Relaxed surfaces of HfPt6O8 (Fm-3m)

Miller indices refer to the conventional cell with roughly a = 9.6 Å. A slab's termination, or an adsorbate's site, needn't be the most stable one. Unless it was free, the lattice is the bulk crystal's, which may come from another functional.

A (110) slab (8 Hf, 64 O and 48 Pt atoms), relaxed in r2SCAN with the first 46 atoms held:
120
Lattice="11.7103 0 0 3.9034 11.0405 0 0 0 28.5218" pbc="T T F"
O 1.049 0.741 12.445
O 6.758 4.779 12.445
O 8.855 6.262 12.445
O 14.565 10.299 12.445
Pt 2.928 0 12.571
Pt 8.783 0 12.571
Pt 0.976 2.76 12.571
Pt 6.831 2.76 12.571
Pt 4.879 5.52 12.571
Pt 10.734 5.52 12.571
Pt 2.928 8.28 12.571
Pt 8.783 8.28 12.571
O 6.904 0.741 12.697
O 12.613 4.779 12.697
O 3 6.262 12.697
O 8.71 10.299 12.697
Hf 0 0 14.261
Pt 5.855 0 14.261
O 9.613 0.741 14.261
O 11.71 2.224 14.261
Pt 9.759 2.76 14.261
O 7.807 3.296 14.261
O 9.904 4.779 14.261
Pt 1.952 5.52 14.261
Hf 7.807 5.52 14.261
O 5.71 6.262 14.261
O 7.807 7.745 14.261
Pt 5.855 8.28 14.261
O 3.903 8.816 14.261
O 6.001 10.299 14.261
O 6.904 0.741 15.825
O 12.613 4.779 15.825
O 3 6.262 15.825
O 8.71 10.299 15.825
Pt 2.928 0 15.951
Pt 8.783 0 15.951
Pt 0.976 2.76 15.951
Pt 6.831 2.76 15.951
Pt 4.879 5.52 15.951
Pt 10.734 5.52 15.951
Pt 2.928 8.28 15.951
Pt 8.783 8.28 15.951
O 1.049 0.741 16.077
O 6.758 4.779 16.077
O 8.855 6.262 16.077
O 14.565 10.299 16.077
O 9.683 0.726 7.526
O 11.701 2.153 7.526
O 7.816 3.367 7.526
O 9.834 4.794 7.526
O 5.78 6.246 7.527
O 7.798 7.673 7.527
O 3.912 8.888 7.527
O 5.93 10.315 7.527
Pt 9.759 2.76 7.569
Pt 5.855 8.28 7.57
Hf 0 0 7.799
Hf 7.807 5.52 7.799
O 6.967 0.786 9.046
O 12.55 4.734 9.046
O 3.065 6.308 9.051
O 8.645 10.253 9.051
Pt 8.796 0.038 9.186
Pt 6.872 2.76 9.186
Pt 12.646 2.761 9.186
Pt 10.721 5.482 9.186
Pt 4.894 5.559 9.188
Pt 2.969 8.281 9.188
Pt 8.741 8.279 9.188
Pt 6.816 11.002 9.188
O 1.068 0.756 9.409
O 6.739 4.764 9.409
O 8.876 6.275 9.409
O 14.545 10.286 9.409
Hf 5.857 0.001 10.595
Hf 13.66 5.519 10.595
Pt 0 0 10.935
O 3.756 0.74 10.88
O 5.856 2.223 10.877
Pt 3.903 2.76 10.869
O 1.951 3.298 10.877
O 4.051 4.78 10.88
Pt 7.807 5.52 10.935
O 11.566 6.261 10.877
O 13.664 7.746 10.88
Pt 11.71 8.28 10.869
O 9.757 8.815 10.88
O 11.854 10.3 10.877
O 3.771 0.769 17.592
O 5.856 2.212 17.617
Pt 3.903 2.76 17.621
O 1.951 3.308 17.617
O 4.036 4.751 17.592
O 11.576 6.257 17.617
O 13.632 7.742 17.592
Pt 11.71 8.28 17.621
O 9.789 8.819 17.592
O 11.844 10.304 17.617
Hf 6.039 0.13 17.659
Hf 13.478 5.39 17.659
Pt 7.697 5.676 17.674
Pt 4.014 10.885 17.674
O 1.232 0.504 19.181
O 6.575 5.016 19.181
O 8.693 6.514 19.181
O 14.728 10.047 19.181
Pt 3.136 0.081 19.332
Pt 4.671 5.44 19.332
Pt 14.492 8.111 19.332
Pt 8.928 8.45 19.332
O 2.672 6.03 19.524
O 9.038 10.531 19.524
Pt 9.723 0.512 19.763
Pt 11.89 2.044 19.763
Pt 7.627 3.476 19.763
Pt 9.794 5.009 19.763
Pt 6.803 0.671 20.113
Pt 12.714 4.85 20.113
O 8.413 1.809 20.256
O 11.104 3.711 20.256

A (111) slab (4 Hf, 32 O and 24 Pt atoms), relaxed in r2SCAN:
60
Lattice="6.7609 0 0 0 11.7103 0 0 0 26.0405" pbc="T T F"
O 4.149 2.941 6.451
Pt 5.097 10.994 7.673
Pt 4.557 1.649 7.831
Pt 4.621 4.107 7.841
O 3.97 9.542 8.078
O 5.205 5.011 9.546
O 1.89 4.91 9.551
O 3.494 7.605 9.618
O 1.802 10.81 9.575
O 5.533 10.889 9.592
O 0.269 1.951 9.67
Hf 3.471 9.641 10.032
Pt 3.546 3.966 10.247
Pt 1.944 0.976 10.292
Pt 5.328 1.049 10.289
Hf 0.266 3.917 10.327
Pt 1.831 6.784 10.315
Pt 5.224 6.872 10.275
Pt 0.243 9.767 10.255
O 3.652 0.134 10.953
O 2.099 2.864 11.041
O 5.096 2.911 11.009
O 1.712 8.665 11.037
O 5.389 8.742 10.976
O 0.124 6.045 11.075
O 0.25 3.91 12.493
O 3.555 9.74 12.461
Pt 1.935 2.931 13.035
Pt 5.316 2.924 13.005
Pt 5.251 8.791 12.99
Pt 3.592 11.673 12.959
Pt 0.212 5.893 13.082
Pt 1.871 8.774 13.051
O 3.63 1.945 13.548
O 0.174 7.825 13.579
O 1.715 2.944 15.031
O 5.48 2.992 15
O 5.092 8.9 15.004
O 3.504 11.521 14.965
O 0.272 5.721 15.088
O 2.009 8.823 15.065
Hf 3.647 1.938 15.713
Pt 5.324 4.879 15.749
Pt 5.212 10.781 15.725
Pt 0.165 1.889 15.794
Pt 1.947 4.806 15.752
Pt 3.623 7.799 15.785
Pt 1.843 10.693 15.766
Hf 0.091 7.924 16.009
O 3.65 3.904 16.37
O 2.153 6.676 16.449
O 0.114 9.96 16.423
O 1.824 0.844 16.494
O 5.27 0.946 16.489
O 5.182 6.755 16.465
O 0.589 8.024 17.963
Pt 1.241 1.749 18.2
Pt 1.176 4.206 18.209
Pt 1.717 6.571 18.368
O 0.769 2.915 19.589

A (110) slab (4 Hf, 32 O and 24 Pt atoms), relaxed in r2SCAN with the first 30 atoms held:
60
Lattice="6.7609 0 0 0 9.5614 0 0 0 26.9577" pbc="T T F"
O 3.38 3.496 10.88
O 3.38 6.065 10.88
Pt 1.69 2.39 11.007
Pt 5.071 2.39 11.007
Pt 1.69 7.171 11.007
Pt 5.071 7.171 11.007
O 0 1.284 11.133
O 0 8.277 11.133
Pt 0 0 12.697
O 1.564 3.496 12.697
O 5.197 3.496 12.697
Pt 0 4.781 12.697
Hf 3.38 4.781 12.697
O 1.564 6.065 12.697
O 5.197 6.065 12.697
O 0 1.284 14.261
O 0 8.277 14.261
Pt 1.69 2.39 14.387
Pt 5.071 2.39 14.387
Pt 1.69 7.171 14.387
Pt 5.071 7.171 14.387
O 3.38 3.496 14.513
O 3.38 6.065 14.513
Hf 0 0 16.077
Pt 3.38 0 16.077
O 1.816 1.284 16.077
O 4.945 1.284 16.077
Pt 3.38 4.781 16.077
O 1.816 8.277 16.077
O 4.945 8.277 16.077
O 0 1.396 7.623
O 0 8.165 7.623
Pt 1.704 2.453 7.751
Pt 5.057 2.453 7.751
O 3.38 3.454 7.797
O 3.38 6.108 7.797
Pt 1.704 7.109 7.751
Pt 5.057 7.109 7.751
Hf 0 0 9.081
Pt 3.38 0 9.297
O 1.846 1.275 9.348
O 4.915 1.275 9.348
Pt 3.38 4.781 9.264
O 1.846 8.286 9.348
O 4.915 8.286 9.348
O 3.38 3.468 17.591
O 3.38 6.094 17.591
Pt 1.698 2.406 17.827
Pt 5.063 2.406 17.827
Pt 1.698 7.155 17.827
Pt 5.063 7.155 17.827
O 0 1.345 17.936
O 0 8.216 17.936
Hf 3.38 4.781 19.23
Pt 0 0 19.387
O 1.646 3.528 19.503
O 5.114 3.528 19.503
Pt 0 4.781 19.464
O 1.646 6.033 19.503
O 5.114 6.033 19.503

A (331) slab (5 Hf, 40 O and 30 Pt atoms), relaxed in r2SCAN with the first 30 atoms held:
75
Lattice="6.7609 0 0 3.3805 14.7351 0 0 0 26.3441" pbc="T T F"
O 5.197 13.485 11.085
O 8.325 13.485 11.085
O 3.38 3.762 11.511
Pt 1.69 2.714 11.887
Pt 5.071 2.714 11.887
Pt 6.761 10.082 11.887
O 6.761 1.667 12.264
O 1.564 6.679 12.689
O 5.197 6.679 12.689
O 3.38 13.902 12.853
Hf 3.38 5.429 12.984
Pt 6.761 5.429 12.984
Pt 5.071 12.796 12.984
Pt 8.451 12.796 12.984
O 6.761 11.691 13.115
O 1.564 4.179 13.278
O 5.197 4.179 13.278
O 6.761 9.191 13.704
Pt 6.761 0.776 14.081
Pt 5.071 8.143 14.081
Pt 8.451 8.143 14.081
O 3.38 7.095 14.457
O 4.945 12.107 14.883
O 8.577 12.107 14.883
O 3.38 4.595 15.046
Pt 1.69 3.49 15.177
Pt 5.071 3.49 15.177
Pt 3.38 10.857 15.177
Hf 6.761 10.857 15.177
O 6.761 2.384 15.308
O 3.38 3.482 7.58
O 6.761 2.192 8.051
Pt 6.761 0.284 8.271
O 5.002 10.52 8.307
O 8.52 10.52 8.307
Pt 3.38 9.322 8.637
Pt 2.108 2.256 8.662
Pt 4.652 2.256 8.662
O 5.005 8.098 8.872
O 8.517 8.098 8.872
Hf 6.761 9.368 8.877
O 3.38 13.096 9.171
Pt 3.38 4.207 9.536
Pt 5.052 12.033 9.622
Pt 8.47 12.033 9.622
O 6.761 11.043 10.12
O 1.765 1.262 10.481
O 4.996 1.262 10.481
Pt 1.718 7.334 10.729
Pt 5.043 7.334 10.729
O 6.761 8.432 10.735
Pt 3.38 0.019 10.78
O 3.38 6.17 10.786
Hf 3.38 14.698 10.81
O 4.893 9.601 15.418
O 8.629 9.601 15.418
O 3.38 14.56 15.846
Pt 5.087 13.57 16.273
Pt 8.435 13.57 16.273
Pt 3.38 6.18 16.359
O 6.761 12.54 16.537
O 1.874 2.728 16.991
O 4.887 2.728 16.991
O 6.761 9.788 16.985
Pt 5.07 8.783 17.219
Pt 8.452 8.783 17.219
Hf 6.761 1.415 17.355
Pt 3.38 1.481 17.383
O 3.38 7.824 17.479
O 1.74 0.308 17.676
O 5.021 0.308 17.676
O 3.38 5.137 18.074
Pt 1.697 4.12 18.353
Pt 5.064 4.12 18.353
O 6.761 3.031 18.656

A (311) slab (8 Hf, 64 O and 48 Pt atoms), relaxed in r2SCAN with the first 42 atoms held:
120
Lattice="11.7103 0 0 3.9034 12.9462 0 0 0 26.5315" pbc="T T F"
O 4.049 2.31 11.437
O 6.001 8.783 11.437
Hf 1.952 2.942 11.824
Pt 7.807 2.942 11.824
Pt 2.928 6.179 11.824
Pt 8.783 6.179 11.824
Hf 3.903 9.415 11.824
Pt 9.759 9.415 11.824
Pt 4.879 12.652 11.824
Pt 10.734 12.652 11.824
O 11.565 3.575 12.212
O 13.516 10.048 12.212
O 6.758 1.493 12.771
O 8.71 7.966 12.771
O 0.903 1.361 12.986
O 1.952 4.839 12.986
O 2.855 7.835 12.986
O 3.903 11.312 12.986
Pt 4.879 2.06 13.266
Pt 10.734 2.06 13.266
Pt 11.71 5.296 13.266
Pt 6.831 8.533 13.266
Pt 12.686 8.533 13.266
Pt 13.662 11.769 13.266
O 8.855 2.758 13.545
O 9.759 5.753 13.545
O 10.807 9.231 13.545
O 11.71 12.226 13.545
O 3 2.626 13.76
O 4.952 9.099 13.76
O 9.904 0.545 14.32
O 11.856 7.018 14.32
Pt 1.952 1.177 14.707
Hf 7.807 1.177 14.707
Pt 2.928 4.413 14.707
Pt 8.783 4.413 14.707
Pt 3.903 7.65 14.707
Hf 9.759 7.65 14.707
Pt 4.879 10.887 14.707
Pt 10.734 10.887 14.707
O 5.71 1.809 15.094
O 7.661 8.282 15.094
O 2.115 6.423 7.575
O 7.472 3.021 7.715
O 8.316 6.362 7.734
O 9.615 9.377 7.819
O 10.285 12.817 7.777
Pt 11.532 8.732 7.945
Pt 9.31 2.372 8.325
Pt 4.058 6.424 8.293
O 11.431 0.156 8.471
O 9.932 4.239 8.597
O 11.859 10.544 8.567
Pt 13.869 8.059 8.72
Hf 7.895 4.817 8.795
Hf 9.788 11.298 8.84
Pt 6.692 1.535 8.873
Pt 8.647 7.974 8.884
Pt 2.142 5.075 9.078
Pt 11.676 1.833 9.187
O 5.639 5.364 9.214
Pt 15.147 11.438 9.255
O 7.742 11.797 9.328
O 12.604 3.553 9.845
O 14.489 9.622 9.888
O 6.755 3.137 10.128
O 7.773 6.634 10.137
O 5.876 0.194 10.158
O 8.682 9.548 10.162
Pt 6.856 10.321 10.337
Pt 3.901 0.576 10.375
Pt 4.906 3.825 10.377
Pt 10.729 3.988 10.399
Pt 5.809 7.065 10.366
Pt 12.647 10.293 10.369
O 4.927 11.002 10.631
O 1.953 1.091 10.699
O 3.041 4.463 10.755
O 3.947 7.56 10.828
O 8.822 4.407 10.889
O 10.78 10.887 10.862
O 4.869 12.657 15.646
O 8.675 6.13 15.705
O 2.862 6.216 15.662
O 7.728 3.051 15.773
O 10.71 12.576 15.835
O 9.793 9.533 15.898
Pt 4.901 0.266 16.136
Pt 10.858 0.424 16.134
Pt 5.817 3.549 16.157
Pt 6.847 6.754 16.176
Pt 12.689 6.762 16.158
Pt 7.817 10.03 16.187
O 3.059 1.047 16.363
O 3.889 3.993 16.412
O 4.962 7.479 16.399
O 5.874 10.406 16.366
O 9.052 1.113 16.687
O 10.789 7.218 16.655
O 7.931 11.745 17.19
O 6.03 5.239 17.321
Pt 11.26 9.102 17.288
Pt 12.778 12.118 17.355
Pt 8.807 3.065 17.457
Pt 3.045 2.62 17.651
Hf 3.794 6.025 17.71
Pt 5.032 9.072 17.652
Hf 5.97 12.464 17.717
Pt 10.406 5.572 17.819
O 11.684 0.172 17.912
O 13.46 6.559 17.987
O 12.039 10.587 18.066
Pt 7.924 5.242 18.243
Pt 15.048 11.246 18.2
Pt 12.717 4.862 18.612
O 2.971 4.319 18.734
O 2.469 1.077 18.777
O 4.335 7.526 18.765
O 5.221 10.752 18.786
O 9.546 4.181 18.967

A (211) slab (12 Hf, 96 O and 72 Pt atoms), relaxed in r2SCAN:
180
Lattice="13.5218 0 0 0 16.5608 0 0 0 26.7103" pbc="T T F"
O 3.449 5.225 7.053
O 0.036 14.359 7.445
O 5.671 15.172 7.45
O 0.043 1.763 7.57
Hf 13.517 16.426 8.003
O 10.077 4.608 8.095
Pt 1.857 4.919 8.143
Pt 3.431 6.915 8.124
Pt 4.013 15.725 8.109
Pt 4.963 4.876 8.248
O 5.167 11.601 8.221
Pt 5.865 13.469 8.154
O 1.632 11.782 8.323
O 8.491 11.636 8.386
O 11.917 11.747 8.408
Pt 1.708 13.819 8.436
Pt 11.884 13.795 8.447
Pt 8.322 13.666 8.615
O 11.682 15.809 8.603
O 1.966 15.892 8.592
O 8.385 15.53 8.678
Pt 8.391 4.697 8.847
Pt 11.794 4.699 8.779
O 0.238 4.699 9.3
O 10.158 8.949 9.3
Pt 6.778 11.012 9.322
Pt 0.006 2.662 9.427
O 3.366 8.538 9.352
Pt 0.042 11.045 9.38
Hf 10.216 11.047 9.385
Hf 3.368 11.316 9.373
O 10.189 13.313 9.424
Pt 6.576 2.78 9.519
O 6.491 4.802 9.502
O 3.363 13.291 9.481
O 6.628 0.85 9.56
O 13.417 0.705 9.887
Pt 4.961 0.087 10.265
O 11.709 6.222 10.289
O 8.578 6.26 10.336
Pt 8.5 8.321 10.3
Pt 11.805 8.295 10.302
O 5.166 10.309 10.347
Pt 8.237 16.478 10.315
Pt 5.048 8.3 10.443
O 1.631 10.283 10.39
Pt 1.693 8.27 10.454
O 8.279 10.295 10.469
O 12.045 10.268 10.491
Pt 11.66 16.516 10.506
Pt 1.673 16.553 10.52
O 1.795 6.321 10.735
O 4.919 6.378 10.844
O 9.926 15.769 11.221
O 3.386 15.853 11.248
O 13.465 3.289 11.391
Pt 10.144 5.531 11.412
Hf 0.04 5.566 11.366
O 6.828 7.844 11.374
O 13.453 7.794 11.387
Pt 3.365 13.835 11.393
Pt 10.094 13.768 11.366
Hf 6.699 5.668 11.473
O 10.168 11.74 11.481
O 3.364 11.815 11.49
O 6.727 3.341 11.553
Pt 3.345 5.543 11.685
O 8.257 0.793 12.237
Pt 5.077 11.042 12.241
O 5.204 0.741 12.29
Pt 1.661 11.047 12.285
Pt 8.463 11.015 12.32
Pt 11.85 11.016 12.35
O 1.492 0.714 12.362
O 11.804 0.747 12.354
Pt 1.614 2.725 12.412
Pt 8.424 2.808 12.409
Pt 11.763 2.78 12.388
Pt 5.056 2.755 12.461
O 8.607 4.823 12.51
O 11.684 4.797 12.489
O 1.737 4.702 12.576
O 4.939 4.738 12.63
O 6.759 10.292 13.114
O 0.002 10.291 13.187
O 10.089 14.306 13.323
O 3.327 14.37 13.35
Hf 3.437 0 13.355
Pt 6.746 0 13.355
Hf 9.972 0 13.355
Pt 13.407 0 13.355
O 3.327 2.19 13.36
O 10.089 2.255 13.388
Pt 6.812 8.28 13.355
Pt 13.472 8.28 13.355
O 0.002 6.27 13.524
O 6.759 6.269 13.596
O 4.939 11.822 14.08
O 1.737 11.859 14.134
O 8.607 11.737 14.2
O 11.684 11.764 14.221
Pt 5.056 13.806 14.249
Pt 1.614 13.836 14.298
Pt 8.424 13.752 14.302
Pt 11.763 13.781 14.323
O 1.492 15.847 14.349
Pt 1.661 5.514 14.425
Pt 8.463 5.546 14.39
Pt 11.85 5.545 14.361
O 5.204 15.82 14.42
O 11.804 15.814 14.356
Pt 5.077 5.519 14.47
O 8.257 15.768 14.473
Pt 3.345 11.018 15.026
O 3.364 4.746 15.22
O 10.168 4.821 15.23
Hf 6.699 10.892 15.237
O 6.727 13.22 15.157
Pt 3.365 2.725 15.318
Pt 10.094 2.793 15.345
O 6.828 8.716 15.336
O 13.453 8.766 15.323
Hf 0.04 10.995 15.345
Pt 10.144 11.03 15.298
O 13.465 13.272 15.319
O 3.386 0.708 15.462
O 9.926 0.791 15.489
O 4.919 10.183 15.866
O 1.795 10.239 15.975
Pt 1.673 0.008 16.191
Pt 11.66 0.045 16.204
O 8.279 6.266 16.241
O 12.045 6.292 16.219
O 1.631 6.278 16.321
Pt 1.693 8.29 16.256
Pt 5.048 8.261 16.268
Pt 8.237 0.083 16.395
O 5.166 6.252 16.363
Pt 8.5 8.24 16.41
Pt 11.805 8.266 16.408
O 8.578 10.3 16.374
O 11.709 10.339 16.421
Pt 4.961 16.474 16.445
O 13.417 15.856 16.823
O 3.363 3.27 17.229
O 6.491 11.759 17.208
Pt 6.576 13.781 17.191
O 6.628 15.711 17.15
O 10.189 3.248 17.286
Hf 3.368 5.245 17.337
Pt 0.042 5.516 17.331
Hf 10.216 5.514 17.326
Pt 0.006 13.898 17.283
Pt 6.778 5.549 17.388
O 10.158 7.612 17.411
O 3.366 8.023 17.359
O 0.238 11.862 17.411
Pt 8.391 11.864 17.863
Pt 11.794 11.862 17.931
O 8.385 1.031 18.032
O 1.966 0.669 18.118
O 11.682 0.752 18.107
Pt 8.322 2.894 18.095
Pt 1.708 2.742 18.274
Pt 11.884 2.766 18.263
O 11.917 4.814 18.303
O 8.491 4.925 18.325
O 1.632 4.779 18.387
O 5.167 4.96 18.489
Pt 4.963 11.685 18.462
Pt 4.013 0.836 18.602
Pt 5.865 3.091 18.557
Pt 3.431 9.646 18.587
Pt 1.857 11.641 18.567
O 10.077 11.953 18.615
Hf 13.517 0.134 18.707
O 0.043 14.798 19.14
O 5.671 1.389 19.26
O 0.036 2.201 19.265
O 3.449 11.336 19.658
